Relaxed structures: Ca(OH)2 on ZrSSe

In the stack, the two sheets are strained by up to about 3% to share a cell.

The stack (Ca13H26O26S12Se12Zr12), relaxed in r2SCAN+rVV10:
101
Lattice="12.9282 0 0 -6.4641 11.1961 0 0 0 23.5806" pbc="T T F"
S 2.154 0 6.997
S 8.618 0 7
S -1.077 1.867 6.998
S 5.389 1.864 7
S 2.155 3.734 6.999
S 8.619 3.734 7
S -1.08 5.599 6.999
S 5.384 5.596 6.999
S -4.308 7.462 6.998
S 2.155 7.462 6.999
S -1.074 9.331 6.999
S 5.386 9.33 6.997
Zr -0.001 0.001 8.378
Zr 6.466 0 8.387
Zr 3.232 1.868 8.387
Zr 9.695 1.867 8.39
Zr -0.002 3.735 8.389
Zr 6.464 3.731 8.392
Zr -3.231 5.599 8.387
Zr 3.23 5.597 8.387
Zr 0.002 7.464 8.392
Zr 6.463 7.46 8.384
Zr -3.228 9.33 8.383
Zr 3.231 9.327 8.388
Se 4.31 0.01 10.004
Se 1.067 1.868 9.998
Se 7.54 1.866 10.018
Se 4.307 3.734 10.015
Se 10.77 3.731 10.015
Se 1.075 5.598 10.018
Se 7.548 5.597 10.011
Se -2.149 7.469 10.011
Se 4.314 7.456 10.009
Se -5.382 9.331 9.987
Se 1.079 9.329 10.017
Se 4.306 11.187 10.001
H 11.252 0.748 12.382
H 1.807 1.604 12.384
H 5.284 2.466 12.371
H 8.763 3.328 12.37
H -0.682 4.189 12.372
H 2.797 5.051 12.37
H 6.274 5.913 12.375
H -3.174 6.77 12.376
H 0.309 7.633 12.369
H 3.789 8.5 12.377
H 7.269 9.357 12.393
H -2.177 10.213 12.38
H 1.304 11.08 12.37
O 11.253 0.75 13.345
O 1.807 1.603 13.348
O 5.284 2.463 13.334
O 8.762 3.33 13.333
O -0.682 4.19 13.335
O 2.797 5.052 13.333
O 6.271 5.913 13.338
O -3.174 6.77 13.339
O 0.31 7.633 13.332
O 3.788 8.5 13.34
O -2.176 10.212 13.343
O 1.305 11.08 13.333
O 7.268 9.357 13.356
Ca 0.31 0.17 14.479
Ca 3.791 1.03 14.477
Ca 7.272 1.893 14.474
Ca 10.752 2.755 14.476
Ca 1.305 3.614 14.477
Ca 4.786 4.475 14.475
Ca 8.265 5.338 14.476
Ca -1.182 6.199 14.476
Ca 2.299 7.06 14.476
Ca 5.779 7.922 14.478
Ca -3.67 8.782 14.478
Ca -0.187 9.643 14.476
Ca 3.294 10.506 14.476
O 5.78 0.457 15.617
O 9.259 1.319 15.617
O -0.187 2.181 15.618
O 3.294 3.041 15.617
O 6.775 3.901 15.617
O -2.673 4.764 15.617
O 0.807 5.625 15.617
O 4.288 6.485 15.617
O 7.769 7.344 15.618
O -1.679 8.207 15.617
O 1.802 9.07 15.617
O 5.282 9.931 15.618
O -4.164 10.791 15.619
H 5.78 0.457 16.58
H 9.26 1.318 16.58
H -0.187 2.18 16.581
H 3.294 3.041 16.58
H 6.774 3.902 16.58
H -2.673 4.763 16.58
H 0.807 5.625 16.579
H 4.288 6.486 16.58
H 7.769 7.347 16.58
H -1.679 8.208 16.58
H 1.802 9.069 16.58
H 5.282 9.931 16.581
H -4.165 10.792 16.581
